Relaxed structures: P63/mmc Mg(0001) on Imm2 Cu2GeTe3(101)

16 cells of Mg(0001) on 3 of Cu2GeTe3(101), with [1-210] along [010]; the film is strained by +0.3% and +0.2% in the plane and +0.0% along its normal. The learned potential PET-MAD placed the film on the substrate, for up to three pairs of terminations. DFT then relaxed up to 6 Å on each side of the interface, with the rest of the substrate held and the rest of the film rigid, and the same atoms of each slab alone.

The strained slab of P63/mmc Mg(0001) alone (Mg80), relaxed in r2SCAN+rVV10:
80
Lattice="10.9017 6.3009 0 -10.9135 6.3009 0 0 0 24" pbc="T T F"
Mg -1.061 1.705 6.798
Mg -3.79 3.283 6.797
Mg 1.663 3.282 6.797
Mg -6.519 4.858 6.796
Mg -1.065 4.857 6.795
Mg 4.388 4.858 6.796
Mg -9.245 6.434 6.797
Mg -3.794 6.432 6.796
Mg 1.66 6.433 6.795
Mg 7.114 6.433 6.797
Mg -6.522 8.009 6.795
Mg -1.068 8.009 6.796
Mg 4.386 8.008 6.796
Mg -3.796 9.583 6.795
Mg 1.656 9.584 6.796
Mg -1.072 11.161 6.791
Mg 0.758 1.71 9.412
Mg -1.969 3.286 9.41
Mg 3.484 3.284 9.411
Mg -4.699 4.861 9.412
Mg 0.756 4.861 9.412
Mg 6.209 4.859 9.411
Mg -7.426 6.435 9.411
Mg -1.972 6.436 9.409
Mg 3.481 6.435 9.41
Mg 8.933 6.437 9.413
Mg -4.7 8.01 9.41
Mg 0.753 8.011 9.412
Mg 6.205 8.011 9.411
Mg -1.975 9.587 9.41
Mg 3.477 9.587 9.411
Mg 0.749 11.162 9.411
Mg -1.063 1.709 12.001
Mg -3.792 3.284 12.001
Mg 1.662 3.284 12.001
Mg -6.52 4.859 12.001
Mg -1.066 4.859 12.001
Mg 4.388 4.859 12.001
Mg -9.248 6.434 12.001
Mg -3.795 6.434 12.001
Mg 1.659 6.434 12.001
Mg 7.113 6.434 12.001
Mg -6.523 8.009 12.001
Mg -1.069 8.009 12.001
Mg 4.385 8.009 12.001
Mg -3.798 9.585 12.001
Mg 1.656 9.585 12.001
Mg -1.072 11.16 12.001
Mg 0.757 1.707 14.595
Mg -1.972 3.282 14.595
Mg 3.482 3.282 14.595
Mg -4.7 4.857 14.595
Mg 0.754 4.857 14.595
Mg 6.208 4.857 14.595
Mg -7.428 6.433 14.595
Mg -1.975 6.433 14.595
Mg 3.479 6.433 14.595
Mg 8.933 6.433 14.595
Mg -4.703 8.008 14.595
Mg 0.751 8.008 14.595
Mg 6.205 8.008 14.595
Mg -1.977 9.583 14.595
Mg 3.476 9.583 14.595
Mg 0.748 11.158 14.595
Mg -1.063 1.709 17.209
Mg -3.791 3.284 17.209
Mg 1.662 3.284 17.209
Mg -6.52 4.859 17.209
Mg -1.066 4.859 17.209
Mg 4.388 4.859 17.209
Mg -9.248 6.435 17.209
Mg -3.794 6.435 17.209
Mg 1.66 6.435 17.209
Mg 7.113 6.435 17.209
Mg -6.523 8.01 17.209
Mg -1.069 8.01 17.209
Mg 4.385 8.01 17.209
Mg -3.797 9.585 17.209
Mg 1.657 9.585 17.209
Mg -1.072 11.16 17.209
